Relaxed structures from a DFT study of an adlayer of OH on Al-terminated θ-CuAl2(001)

They can include metastable forms and reference structures, such as a clean host or a free molecule. Learned potentials proposed many of the starting structures, and made any amorphous part.

A slab (Al64Cu24H8O8), relaxed in rev-vdW-DF2 with the first 48 atoms held:
104
Lattice="12.0884 0 0 0 12.0884 0 0 0 25" pbc="T T F"
Al 3.979 0.957 6
Al 10.023 0.957 6
Al 0.957 2.065 6
Al 7.001 2.065 6
Al 5.088 3.979 6
Al 11.132 3.979 6
Al 2.065 5.088 6
Al 8.11 5.088 6
Al 3.979 7.001 6
Al 10.023 7.001 6
Al 0.957 8.11 6
Al 7.001 8.11 6
Al 5.088 10.023 6
Al 11.132 10.023 6
Al 2.065 11.132 6
Al 8.11 11.132 6
Cu 0 0 7.218
Cu 6.044 0 7.218
Cu 3.022 3.022 7.218
Cu 9.066 3.022 7.218
Cu 0 6.044 7.218
Cu 6.044 6.044 7.218
Cu 3.022 9.066 7.218
Cu 9.066 9.066 7.218
Al 2.065 0.957 8.435
Al 8.11 0.957 8.435
Al 5.088 2.065 8.435
Al 11.132 2.065 8.435
Al 0.957 3.979 8.435
Al 7.001 3.979 8.435
Al 3.979 5.088 8.435
Al 10.023 5.088 8.435
Al 2.065 7.001 8.435
Al 8.11 7.001 8.435
Al 5.088 8.11 8.435
Al 11.132 8.11 8.435
Al 0.957 10.023 8.435
Al 7.001 10.023 8.435
Al 3.979 11.132 8.435
Al 10.023 11.132 8.435
Cu 0 0 9.653
Cu 6.044 0 9.653
Cu 3.022 3.022 9.653
Cu 9.066 3.022 9.653
Cu 0 6.044 9.653
Cu 6.044 6.044 9.653
Cu 3.022 9.066 9.653
Cu 9.066 9.066 9.653
Al 10.008 0.945 10.744
Al 3.934 6.965 10.713
Al 3.975 1.022 10.829
Al 0.964 2.039 10.84
Al 6.995 2.085 10.787
Al 5.096 3.939 10.788
Al 11.222 3.931 10.821
Al 2.031 5.079 10.791
Al 0.997 8.089 10.789
Al 5.226 9.958 10.815
Al 11.169 9.957 10.764
Al 2.143 11.195 10.75
Al 8.093 11.158 10.773
Al 8.156 5.13 10.875
Al 10.052 7.1 10.917
Al 7.068 8.028 10.976
Cu 6.046 5.952 12.037
Cu 6.028 0.042 12.14
Cu 0.005 6.142 12.148
Cu 3.183 9.152 12.09
Cu 9.029 9.194 12.116
Cu 0.059 11.996 12.082
Cu 2.905 3.099 12.226
Cu 9.142 3.064 12.164
Al 0.919 9.869 12.879
Al 3.855 11.347 12.922
Al 10.024 5.127 12.981
Al 3.914 5.271 12.983
Al 10.008 11.269 12.993
Al 5.155 2.224 13.051
Al 4.942 7.878 13.144
Al 8.082 1.115 13.152
Al 10.973 1.794 13.208
Al 7.035 3.967 13.3
Al 1.98 7.345 13.312
Al 1.659 1.33 13.383
Al 7.407 10.547 13.408
Al 1.38 4.688 13.517
Al 9.881 7.611 13.721
Al 7.415 6.697 13.911
O 2.835 0.167 14.284
O 1.047 8.698 14.303
O 0.239 1.893 14.483
O 6.067 7.813 14.61
H 0.171 8.451 14.779
O 7.21 5.059 14.852
H 0.403 2.783 14.969
H 6.374 8.702 15.007
H 2.432 11.667 14.953
O 7.035 10.118 15.107
O 0.911 4.23 15.183
O 10.811 8.061 15.191
H 7.844 4.822 15.552
H 6.594 10.797 15.643
H 0.374 4.867 15.68
H 10.388 8.703 15.784

A slab (Al64Cu24H12O12), relaxed in rev-vdW-DF2 with the first 48 atoms held:
112
Lattice="12.0884 0 0 0 12.0884 0 0 0 25" pbc="T T F"
Al 3.979 0.957 6
Al 10.023 0.957 6
Al 0.957 2.065 6
Al 7.001 2.065 6
Al 5.088 3.979 6
Al 11.132 3.979 6
Al 2.065 5.088 6
Al 8.11 5.088 6
Al 3.979 7.001 6
Al 10.023 7.001 6
Al 0.957 8.11 6
Al 7.001 8.11 6
Al 5.088 10.023 6
Al 11.132 10.023 6
Al 2.065 11.132 6
Al 8.11 11.132 6
Cu 0 0 7.218
Cu 6.044 0 7.218
Cu 3.022 3.022 7.218
Cu 9.066 3.022 7.218
Cu 0 6.044 7.218
Cu 6.044 6.044 7.218
Cu 3.022 9.066 7.218
Cu 9.066 9.066 7.218
Al 2.065 0.957 8.435
Al 8.11 0.957 8.435
Al 5.088 2.065 8.435
Al 11.132 2.065 8.435
Al 0.957 3.979 8.435
Al 7.001 3.979 8.435
Al 3.979 5.088 8.435
Al 10.023 5.088 8.435
Al 2.065 7.001 8.435
Al 8.11 7.001 8.435
Al 5.088 8.11 8.435
Al 11.132 8.11 8.435
Al 0.957 10.023 8.435
Al 7.001 10.023 8.435
Al 3.979 11.132 8.435
Al 10.023 11.132 8.435
Cu 0 0 9.653
Cu 6.044 0 9.653
Cu 3.022 3.022 9.653
Cu 9.066 3.022 9.653
Cu 0 6.044 9.653
Cu 6.044 6.044 9.653
Cu 3.022 9.066 9.653
Cu 9.066 9.066 9.653
Al 3.884 0.885 10.733
Al 6.974 2.137 10.682
Al 9.946 6.935 10.727
Al 3.917 6.95 10.737
Al 9.937 0.882 10.78
Al 0.925 2.104 10.797
Al 11.175 3.995 10.755
Al 2.026 5.065 10.812
Al 8.043 11.048 10.844
Al 5.016 3.952 10.904
Al 6.889 8.11 10.853
Al 0.898 8.181 10.9
Al 5.072 10.068 10.891
Al 1.948 10.975 10.914
Al 8 4.964 10.977
Al 10.988 10.043 11.104
Cu 11.965 0.085 12.005
Cu 2.999 2.923 12.137
Cu 9.213 2.939 12.051
Cu 5.931 5.963 12.083
Cu 12.072 6.122 12.109
Cu 3.089 9.058 12.132
Cu 6.078 0.186 12.158
Cu 8.886 8.942 12.161
Al 2.029 0.653 12.947
Al 0.902 3.983 13.143
Al 10.072 4.982 13.058
Al 8.013 6.794 13.17
Al 7.596 1.744 13.275
Al 11.146 2.095 13.301
Al 3.695 4.992 13.279
Al 1.964 6.996 13.266
Al 4.656 7.606 13.304
Al 10.575 7.618 13.387
Al 4.411 1.415 13.507
Al 7.668 10.666 13.477
Al 4.474 10.776 13.585
Al 10.923 11.396 13.944
Al 6.398 4.674 14.035
Al 1.781 9.817 14.097
O 6.971 3 14.544
O 6.144 10.302 14.467
O 9.178 11.036 14.61
O 4.739 4.586 14.829
O 1.577 8.077 14.772
O 0.101 10.356 14.808
O 10.893 0.974 14.883
O 7.37 5.977 14.92
H 5.995 9.382 14.86
O 5.113 8.005 15.008
H 6.232 2.555 15.076
O 11.032 8.049 15.115
H 11.715 9.516 15.132
O 3.312 10.306 15.082
O 4.727 1.951 15.24
H 4.516 3.707 15.242
H 0.715 7.855 15.209
H 9.002 11.713 15.297
H 8.12 5.7 15.483
H 5.592 7.294 15.471
H 11.578 1.13 15.559
H 3.672 9.522 15.56
H 10.336 7.912 15.778
H 4.424 1.337 15.929

A slab (Al64Cu24H12O12), relaxed in rev-vdW-DF2 with the first 48 atoms held:
112
Lattice="12.0884 0 0 0 12.0884 0 0 0 25" pbc="T T F"
Al 3.979 0.957 6
Al 10.023 0.957 6
Al 0.957 2.065 6
Al 7.001 2.065 6
Al 5.088 3.979 6
Al 11.132 3.979 6
Al 2.065 5.088 6
Al 8.11 5.088 6
Al 3.979 7.001 6
Al 10.023 7.001 6
Al 0.957 8.11 6
Al 7.001 8.11 6
Al 5.088 10.023 6
Al 11.132 10.023 6
Al 2.065 11.132 6
Al 8.11 11.132 6
Cu 0 0 7.218
Cu 6.044 0 7.218
Cu 3.022 3.022 7.218
Cu 9.066 3.022 7.218
Cu 0 6.044 7.218
Cu 6.044 6.044 7.218
Cu 3.022 9.066 7.218
Cu 9.066 9.066 7.218
Al 2.065 0.957 8.435
Al 8.11 0.957 8.435
Al 5.088 2.065 8.435
Al 11.132 2.065 8.435
Al 0.957 3.979 8.435
Al 7.001 3.979 8.435
Al 3.979 5.088 8.435
Al 10.023 5.088 8.435
Al 2.065 7.001 8.435
Al 8.11 7.001 8.435
Al 5.088 8.11 8.435
Al 11.132 8.11 8.435
Al 0.957 10.023 8.435
Al 7.001 10.023 8.435
Al 3.979 11.132 8.435
Al 10.023 11.132 8.435
Cu 0 0 9.653
Cu 6.044 0 9.653
Cu 3.022 3.022 9.653
Cu 9.066 3.022 9.653
Cu 0 6.044 9.653
Cu 6.044 6.044 9.653
Cu 3.022 9.066 9.653
Cu 9.066 9.066 9.653
Al 3.845 0.872 10.706
Al 3.93 6.938 10.734
Al 9.956 6.941 10.725
Al 9.92 0.871 10.79
Al 0.922 2.095 10.805
Al 7.03 2.096 10.789
Al 11.17 3.991 10.757
Al 2.037 5.061 10.806
Al 5.044 3.912 10.87
Al 6.904 8.093 10.852
Al 0.923 8.167 10.9
Al 5.088 10.067 10.868
Al 1.925 10.943 10.945
Al 8.004 11.006 10.909
Al 8.021 4.958 10.959
Al 10.999 10.028 11.101
Cu 11.946 0.075 12.024
Cu 5.963 0.205 12.103
Cu 3.005 2.915 12.135
Cu 9.189 2.943 12.062
Cu 5.958 5.913 12.07
Cu 0.017 6.123 12.107
Cu 3.152 9.039 12.128
Cu 8.874 8.951 12.172
Al 2.006 0.647 12.968
Al 0.92 3.982 13.132
Al 10.143 4.946 13.103
Al 8.044 6.753 13.159
Al 11.135 2.11 13.305
Al 3.763 4.967 13.276
Al 2.027 6.978 13.256
Al 4.74 7.59 13.287
Al 7.75 1.519 13.369
Al 10.596 7.614 13.361
Al 4.388 1.4 13.528
Al 4.642 10.741 13.595
Al 7.902 10.921 13.656
Al 6.487 4.543 13.978
Al 1.939 9.813 14.119
Al 11.091 11.453 14.08
O 7.043 2.879 14.532
O 6.315 10.338 14.468
O 4.828 4.516 14.788
O 1.636 8.072 14.761
H 6.211 9.408 14.829
O 9.506 10.708 14.755
O 10.937 1.027 14.887
O 7.43 5.871 14.868
H 9.668 9.749 14.927
O 0.309 10.407 14.883
O 5.236 8.002 14.973
H 6.311 2.461 15.084
H 0.731 7.898 15.121
O 10.987 8.147 15.095
O 3.489 10.269 15.082
H 4.587 3.649 15.218
O 4.739 1.913 15.252
H 11.94 9.624 15.297
H 8.19 5.612 15.426
H 5.689 7.274 15.437
H 10.219 1.197 15.525
H 3.869 9.483 15.544
H 10.623 7.558 15.778
H 4.388 1.329 15.944

A slab (Al64Cu24H12O12), relaxed in rev-vdW-DF2 with the first 48 atoms held:
112
Lattice="12.0884 0 0 0 12.0884 0 0 0 25" pbc="T T F"
Al 3.979 0.957 6
Al 10.023 0.957 6
Al 0.957 2.065 6
Al 7.001 2.065 6
Al 5.088 3.979 6
Al 11.132 3.979 6
Al 2.065 5.088 6
Al 8.11 5.088 6
Al 3.979 7.001 6
Al 10.023 7.001 6
Al 0.957 8.11 6
Al 7.001 8.11 6
Al 5.088 10.023 6
Al 11.132 10.023 6
Al 2.065 11.132 6
Al 8.11 11.132 6
Cu 0 0 7.218
Cu 6.044 0 7.218
Cu 3.022 3.022 7.218
Cu 9.066 3.022 7.218
Cu 0 6.044 7.218
Cu 6.044 6.044 7.218
Cu 3.022 9.066 7.218
Cu 9.066 9.066 7.218
Al 2.065 0.957 8.435
Al 8.11 0.957 8.435
Al 5.088 2.065 8.435
Al 11.132 2.065 8.435
Al 0.957 3.979 8.435
Al 7.001 3.979 8.435
Al 3.979 5.088 8.435
Al 10.023 5.088 8.435
Al 2.065 7.001 8.435
Al 8.11 7.001 8.435
Al 5.088 8.11 8.435
Al 11.132 8.11 8.435
Al 0.957 10.023 8.435
Al 7.001 10.023 8.435
Al 3.979 11.132 8.435
Al 10.023 11.132 8.435
Cu 0 0 9.653
Cu 6.044 0 9.653
Cu 3.022 3.022 9.653
Cu 9.066 3.022 9.653
Cu 0 6.044 9.653
Cu 6.044 6.044 9.653
Cu 3.022 9.066 9.653
Cu 9.066 9.066 9.653
Al 3.844 0.88 10.718
Al 3.928 6.936 10.727
Al 9.935 6.921 10.707
Al 9.921 0.856 10.786
Al 0.925 2.096 10.778
Al 7.032 2.085 10.79
Al 11.17 3.982 10.757
Al 2.038 5.058 10.808
Al 5.086 10.06 10.843
Al 5.057 3.913 10.854
Al 6.903 8.084 10.874
Al 0.918 8.154 10.911
Al 7.993 11.002 10.912
Al 8.01 4.951 10.977
Al 1.932 10.955 11.014
Al 11.002 10.014 11.102
Cu 11.95 0.055 12.028
Cu 5.944 0.203 12.116
Cu 3.027 2.938 12.119
Cu 9.204 2.916 12.058
Cu 5.962 5.917 12.06
Cu 0.005 6.087 12.109
Cu 3.148 9.021 12.133
Cu 8.87 8.955 12.174
Al 1.912 0.823 13.027
Al 0.915 3.938 13.12
Al 10.058 4.976 13.052
Al 8.042 6.788 13.205
Al 2.028 6.907 13.246
Al 11.127 2.074 13.322
Al 3.822 4.953 13.268
Al 4.723 7.572 13.286
Al 10.607 7.618 13.33
Al 7.737 1.535 13.375
Al 4.359 1.385 13.549
Al 4.602 10.696 13.553
Al 7.839 10.924 13.652
Al 6.556 4.612 14.025
Al 1.847 9.708 14.048
Al 11.031 11.404 14.052
O 7.086 2.923 14.535
O 6.253 10.317 14.473
O 9.443 10.681 14.749
O 4.874 4.538 14.791
O 1.603 7.993 14.755
H 6.175 9.391 14.842
O 0.252 10.339 14.842
O 10.89 0.969 14.888
O 7.372 6.042 14.889
H 9.585 9.715 14.897
O 5.345 7.856 14.979
O 3.328 10.344 15.01
H 6.361 2.518 15.1
H 0.702 7.805 15.12
O 10.969 8.082 15.088
H 4.651 3.651 15.195
H 6.641 6.633 15.23
O 4.771 1.953 15.252
H 11.879 9.559 15.264
H 10.146 1.132 15.498
H 4.652 8.011 15.646
H 3.176 11.104 15.604
H 10.536 7.505 15.741
H 4.361 1.486 15.995

A slab (Al64Cu24H16O16), relaxed in rev-vdW-DF2 with the first 48 atoms held:
120
Lattice="12.0884 0 0 0 12.0884 0 0 0 25" pbc="T T F"
Al 3.979 0.957 6
Al 10.023 0.957 6
Al 0.957 2.065 6
Al 7.001 2.065 6
Al 5.088 3.979 6
Al 11.132 3.979 6
Al 2.065 5.088 6
Al 8.11 5.088 6
Al 3.979 7.001 6
Al 10.023 7.001 6
Al 0.957 8.11 6
Al 7.001 8.11 6
Al 5.088 10.023 6
Al 11.132 10.023 6
Al 2.065 11.132 6
Al 8.11 11.132 6
Cu 0 0 7.218
Cu 6.044 0 7.218
Cu 3.022 3.022 7.218
Cu 9.066 3.022 7.218
Cu 0 6.044 7.218
Cu 6.044 6.044 7.218
Cu 3.022 9.066 7.218
Cu 9.066 9.066 7.218
Al 2.065 0.957 8.435
Al 8.11 0.957 8.435
Al 5.088 2.065 8.435
Al 11.132 2.065 8.435
Al 0.957 3.979 8.435
Al 7.001 3.979 8.435
Al 3.979 5.088 8.435
Al 10.023 5.088 8.435
Al 2.065 7.001 8.435
Al 8.11 7.001 8.435
Al 5.088 8.11 8.435
Al 11.132 8.11 8.435
Al 0.957 10.023 8.435
Al 7.001 10.023 8.435
Al 3.979 11.132 8.435
Al 10.023 11.132 8.435
Cu 0 0 9.653
Cu 6.044 0 9.653
Cu 3.022 3.022 9.653
Cu 9.066 3.022 9.653
Cu 0 6.044 9.653
Cu 6.044 6.044 9.653
Cu 3.022 9.066 9.653
Cu 9.066 9.066 9.653
Al 3.848 0.877 10.686
Al 6.995 2.107 10.743
Al 2.081 5.114 10.711
Al 9.907 6.903 10.678
Al 9.902 0.841 10.755
Al 0.945 2.059 10.841
Al 11.174 3.934 10.778
Al 3.952 6.985 10.761
Al 5.051 3.944 10.931
Al 6.928 8.102 10.88
Al 0.895 8.156 10.893
Al 5.056 10.069 10.896
Al 7.93 4.956 10.959
Al 1.93 10.992 11.013
Al 11.038 10.06 11.069
Al 7.941 10.979 11.072
Cu 11.967 0.091 12.04
Cu 5.93 0.197 12.033
Cu 2.986 2.909 12.145
Cu 9.126 2.914 12.074
Cu 5.958 6.045 12.139
Cu 12.013 6.066 12.082
Cu 3.058 9.028 12.143
Cu 8.967 8.969 12.08
Al 9.804 5.109 12.906
Al 0.99 4.096 13.017
Al 1.955 0.751 13.191
Al 7.582 1.529 13.33
Al 10.924 1.955 13.302
Al 3.731 4.972 13.259
Al 1.88 6.92 13.279
Al 10.537 7.574 13.311
Al 4.436 1.406 13.445
Al 4.574 7.586 13.38
Al 4.4 10.8 13.546
Al 7.833 7.11 13.567
Al 6.471 4.572 13.975
Al 7.911 10.273 14.03
Al 11.072 11.196 14.009
O 0.024 3.08 14.241
Al 1.909 9.658 14.194
O 8.025 0.148 14.481
O 6.988 2.882 14.513
O 6.061 10.593 14.536
H 0.635 2.444 14.738
O 10.655 0.797 14.832
O 4.788 4.528 14.783
O 1.431 7.998 14.775
O 7.569 8.537 14.756
O 9.677 10.336 14.856
O 0.517 10.644 14.937
H 8.852 0.351 14.978
O 1.469 1.029 15.022
O 7.379 5.787 14.994
H 6.149 11.457 14.985
H 6.243 2.485 15.063
H 0.474 7.937 15.09
O 4.881 7.932 15.134
O 10.918 7.968 15.072
H 9.992 9.429 15.133
O 3.392 10.231 15.127
O 4.695 1.872 15.238
H 4.542 3.683 15.237
H 6.671 8.463 15.176
H 0.929 11.524 15.225
H 2.276 1.234 15.528
H 8.13 5.498 15.544
H 3.894 9.446 15.485
H 11.123 1.036 15.654
H 4.835 7.132 15.687
H 10.577 7.291 15.681
H 4.587 1.173 15.903

A slab (Al64Cu24H16O16), relaxed in rev-vdW-DF2 with the first 48 atoms held:
120
Lattice="12.0884 0 0 0 12.0884 0 0 0 25" pbc="T T F"
Al 3.979 0.957 6
Al 10.023 0.957 6
Al 0.957 2.065 6
Al 7.001 2.065 6
Al 5.088 3.979 6
Al 11.132 3.979 6
Al 2.065 5.088 6
Al 8.11 5.088 6
Al 3.979 7.001 6
Al 10.023 7.001 6
Al 0.957 8.11 6
Al 7.001 8.11 6
Al 5.088 10.023 6
Al 11.132 10.023 6
Al 2.065 11.132 6
Al 8.11 11.132 6
Cu 0 0 7.218
Cu 6.044 0 7.218
Cu 3.022 3.022 7.218
Cu 9.066 3.022 7.218
Cu 0 6.044 7.218
Cu 6.044 6.044 7.218
Cu 3.022 9.066 7.218
Cu 9.066 9.066 7.218
Al 2.065 0.957 8.435
Al 8.11 0.957 8.435
Al 5.088 2.065 8.435
Al 11.132 2.065 8.435
Al 0.957 3.979 8.435
Al 7.001 3.979 8.435
Al 3.979 5.088 8.435
Al 10.023 5.088 8.435
Al 2.065 7.001 8.435
Al 8.11 7.001 8.435
Al 5.088 8.11 8.435
Al 11.132 8.11 8.435
Al 0.957 10.023 8.435
Al 7.001 10.023 8.435
Al 3.979 11.132 8.435
Al 10.023 11.132 8.435
Cu 0 0 9.653
Cu 6.044 0 9.653
Cu 3.022 3.022 9.653
Cu 9.066 3.022 9.653
Cu 0 6.044 9.653
Cu 6.044 6.044 9.653
Cu 3.022 9.066 9.653
Cu 9.066 9.066 9.653
Al 3.849 0.874 10.682
Al 2.084 5.115 10.711
Al 9.897 6.9 10.672
Al 9.906 0.849 10.759
Al 0.947 2.064 10.841
Al 6.995 2.102 10.753
Al 11.172 3.935 10.782
Al 3.961 6.983 10.755
Al 5.055 3.944 10.928
Al 6.925 8.096 10.893
Al 0.899 8.164 10.893
Al 5.063 10.064 10.868
Al 7.936 4.95 10.963
Al 1.932 10.99 11.03
Al 11.028 10.062 11.091
Al 7.948 10.984 11.053
Cu 11.965 0.103 12.044
Cu 5.933 0.176 12.026
Cu 3.001 2.909 12.144
Cu 9.117 2.915 12.086
Cu 12.038 6.062 12.076
Cu 3.089 9.028 12.128
Cu 8.941 8.971 12.085
Cu 5.973 6.032 12.15
Al 9.825 5.128 12.906
Al 1.01 4.101 13.022
Al 1.956 0.776 13.184
Al 7.579 1.476 13.335
Al 10.927 1.979 13.312
Al 3.744 4.964 13.272
Al 1.899 6.94 13.275
Al 10.597 7.623 13.258
Al 4.45 1.382 13.44
Al 4.58 7.566 13.374
Al 4.492 10.79 13.542
Al 7.892 7.063 13.568
Al 6.489 4.536 13.973
Al 11.105 11.248 14.041
Al 1.925 9.72 14.145
Al 7.955 10.238 14.055
O 0.04 3.093 14.247
O 6.083 10.266 14.448
O 8.002 0.073 14.461
O 6.988 2.837 14.512
H 0.653 2.452 14.741
O 1.465 8.056 14.744
O 10.65 0.836 14.846
O 4.806 4.505 14.789
O 7.862 8.432 14.876
H 5.851 9.42 14.91
O 9.734 10.358 14.87
O 0.552 10.693 14.949
H 8.803 0.28 14.993
O 1.514 1.068 15.018
H 6.223 2.45 15.045
O 7.395 5.741 15.022
O 10.972 7.993 15.025
H 0.509 7.986 15.066
O 4.881 7.954 15.13
H 10.06 9.445 15.121
O 3.406 10.278 15.103
O 4.678 1.831 15.232
H 0.974 11.568 15.239
H 4.555 3.671 15.255
H 2.339 1.282 15.496
H 8.17 5.412 15.514
H 3.817 9.48 15.526
H 10.603 7.313 15.614
H 7.282 8.234 15.636
H 11.068 1.094 15.689
H 4.98 7.162 15.687
H 4.762 1.066 15.827

A slab (Al64Cu24H16O16), relaxed in rev-vdW-DF2 with the first 48 atoms held:
120
Lattice="12.0884 0 0 0 12.0884 0 0 0 25" pbc="T T F"
Al 3.979 0.957 6
Al 10.023 0.957 6
Al 0.957 2.065 6
Al 7.001 2.065 6
Al 5.088 3.979 6
Al 11.132 3.979 6
Al 2.065 5.088 6
Al 8.11 5.088 6
Al 3.979 7.001 6
Al 10.023 7.001 6
Al 0.957 8.11 6
Al 7.001 8.11 6
Al 5.088 10.023 6
Al 11.132 10.023 6
Al 2.065 11.132 6
Al 8.11 11.132 6
Cu 0 0 7.218
Cu 6.044 0 7.218
Cu 3.022 3.022 7.218
Cu 9.066 3.022 7.218
Cu 0 6.044 7.218
Cu 6.044 6.044 7.218
Cu 3.022 9.066 7.218
Cu 9.066 9.066 7.218
Al 2.065 0.957 8.435
Al 8.11 0.957 8.435
Al 5.088 2.065 8.435
Al 11.132 2.065 8.435
Al 0.957 3.979 8.435
Al 7.001 3.979 8.435
Al 3.979 5.088 8.435
Al 10.023 5.088 8.435
Al 2.065 7.001 8.435
Al 8.11 7.001 8.435
Al 5.088 8.11 8.435
Al 11.132 8.11 8.435
Al 0.957 10.023 8.435
Al 7.001 10.023 8.435
Al 3.979 11.132 8.435
Al 10.023 11.132 8.435
Cu 0 0 9.653
Cu 6.044 0 9.653
Cu 3.022 3.022 9.653
Cu 9.066 3.022 9.653
Cu 0 6.044 9.653
Cu 6.044 6.044 9.653
Cu 3.022 9.066 9.653
Cu 9.066 9.066 9.653
Al 2.092 5.112 10.707
Al 9.856 6.833 10.701
Al 3.934 7.003 10.748
Al 9.922 0.847 10.767
Al 3.9 0.915 10.767
Al 7.015 2.103 10.764
Al 11.202 3.907 10.755
Al 6.89 8.144 10.788
Al 0.987 2.056 10.858
Al 5.066 3.96 10.911
Al 0.886 8.168 10.89
Al 5.025 10.105 10.954
Al 1.964 11.03 10.978
Al 7.922 4.922 11.092
Al 11.022 10.087 11.111
Al 7.961 11.014 11.067
Cu 12.034 0.103 12.039
Cu 5.982 0.176 12.037
Cu 8.908 8.959 12.044
Cu 9.165 2.921 12.085
Cu 3.022 2.959 12.141
Cu 12.064 6.041 12.06
Cu 5.919 6.118 12.096
Cu 3.021 9.057 12.139
Al 1.065 4.107 13.05
Al 10.075 4.983 13.032
Al 10.813 7.893 13.027
Al 2.094 0.764 13.198
Al 10.999 1.946 13.28
Al 3.808 5.016 13.257
Al 1.905 6.928 13.29
Al 7.546 1.625 13.38
Al 4.564 7.658 13.374
Al 4.587 1.575 13.494
Al 7.678 7.383 13.46
Al 4.339 10.966 13.616
Al 6.618 4.692 13.907
Al 7.816 10.467 14.037
Al 11.072 11.193 13.98
Al 1.88 9.645 14.201
O 0.092 3.065 14.27
O 8.037 0.261 14.523
O 7.197 3.057 14.593
O 5.983 10.777 14.62
H 0.708 2.41 14.747
O 7.656 5.958 14.715
O 7.463 8.729 14.71
O 10.673 0.799 14.813
O 4.948 4.651 14.777
O 10.083 5.227 14.847
O 10.89 7.945 14.849
O 1.414 7.984 14.789
O 9.628 10.365 14.773
H 8.909 0.445 14.949
O 0.498 10.65 14.922
O 1.533 1 15.004
H 0.434 7.922 15.046
H 9.876 9.431 15.018
H 8.549 5.644 15.073
O 4.857 8.001 15.134
O 3.338 10.256 15.127
H 6.006 11.604 15.144
H 4.702 3.783 15.181
H 10.623 7.05 15.174
H 6.588 8.635 15.173
H 0.926 11.534 15.189
H 6.547 2.715 15.254
H 10.593 4.552 15.329
H 2.344 1.118 15.538
H 3.872 9.487 15.476
H 11.128 1.016 15.649
H 4.795 7.207 15.695

A slab (Al64Cu24H16O16), relaxed in rev-vdW-DF2 with the first 48 atoms held:
120
Lattice="12.0884 0 0 0 12.0884 0 0 0 25" pbc="T T F"
Al 3.979 0.957 6
Al 10.023 0.957 6
Al 0.957 2.065 6
Al 7.001 2.065 6
Al 5.088 3.979 6
Al 11.132 3.979 6
Al 2.065 5.088 6
Al 8.11 5.088 6
Al 3.979 7.001 6
Al 10.023 7.001 6
Al 0.957 8.11 6
Al 7.001 8.11 6
Al 5.088 10.023 6
Al 11.132 10.023 6
Al 2.065 11.132 6
Al 8.11 11.132 6
Cu 0 0 7.218
Cu 6.044 0 7.218
Cu 3.022 3.022 7.218
Cu 9.066 3.022 7.218
Cu 0 6.044 7.218
Cu 6.044 6.044 7.218
Cu 3.022 9.066 7.218
Cu 9.066 9.066 7.218
Al 2.065 0.957 8.435
Al 8.11 0.957 8.435
Al 5.088 2.065 8.435
Al 11.132 2.065 8.435
Al 0.957 3.979 8.435
Al 7.001 3.979 8.435
Al 3.979 5.088 8.435
Al 10.023 5.088 8.435
Al 2.065 7.001 8.435
Al 8.11 7.001 8.435
Al 5.088 8.11 8.435
Al 11.132 8.11 8.435
Al 0.957 10.023 8.435
Al 7.001 10.023 8.435
Al 3.979 11.132 8.435
Al 10.023 11.132 8.435
Cu 0 0 9.653
Cu 6.044 0 9.653
Cu 3.022 3.022 9.653
Cu 9.066 3.022 9.653
Cu 0 6.044 9.653
Cu 6.044 6.044 9.653
Cu 3.022 9.066 9.653
Cu 9.066 9.066 9.653
Al 3.842 0.878 10.691
Al 2.086 5.111 10.707
Al 9.908 6.906 10.68
Al 9.906 0.842 10.767
Al 6.992 2.096 10.751
Al 11.177 3.925 10.77
Al 3.958 6.977 10.752
Al 0.957 2.047 10.86
Al 5.053 3.942 10.924
Al 6.932 8.107 10.891
Al 0.887 8.171 10.887
Al 5.051 10.07 10.891
Al 7.939 4.954 10.958
Al 1.932 10.991 11.026
Al 11.028 10.075 11.051
Al 7.923 10.98 11.086
Cu 11.986 0.093 12.043
Cu 5.906 0.184 12.042
Cu 2.984 2.899 12.146
Cu 9.117 2.906 12.079
Cu 5.978 6.037 12.14
Cu 12.022 6.072 12.073
Cu 3.074 9.012 12.114
Cu 8.977 8.976 12.094
Al 9.824 5.109 12.9
Al 0.978 4.09 12.996
Al 1.943 6.883 13.211
Al 1.898 0.739 13.312
Al 7.554 1.526 13.343
Al 10.899 1.958 13.333
Al 3.758 4.952 13.252
Al 10.574 7.578 13.319
Al 4.604 7.588 13.364
Al 4.404 1.399 13.461
Al 7.881 7.087 13.539
Al 4.334 10.832 13.55
Al 10.955 11.193 13.934
Al 6.478 4.576 13.988
Al 7.779 10.31 14.019
Al 1.81 9.642 14.072
O 12.075 3.126 14.223
O 7.92 0.136 14.489
O 6.973 2.882 14.511
O 5.926 10.371 14.5
O 1.543 7.92 14.746
O 10.698 0.769 14.835
H 0.61 2.505 14.751
O 4.794 4.539 14.797
O 7.693 8.484 14.798
O 0.219 10.268 14.805
O 9.548 10.37 14.826
H 6.202 2.482 15.036
O 7.403 5.779 15.009
H 5.695 9.573 15.032
H 8.68 0.294 15.09
O 1.365 1.159 15.05
H 0.626 7.746 15.09
O 4.87 7.961 15.137
O 10.963 7.965 15.105
H 9.798 9.449 15.08
O 3.233 10.249 15.085
O 4.702 1.876 15.233
H 4.551 3.698 15.259
H 11.897 9.54 15.335
H 11.484 0.89 15.42
H 6.956 8.251 15.402
H 8.176 5.458 15.509
H 3.65 9.456 15.508
H 2.118 1.224 15.663
H 4.809 7.173 15.706
H 10.564 7.322 15.715
H 4.743 1.126 15.851
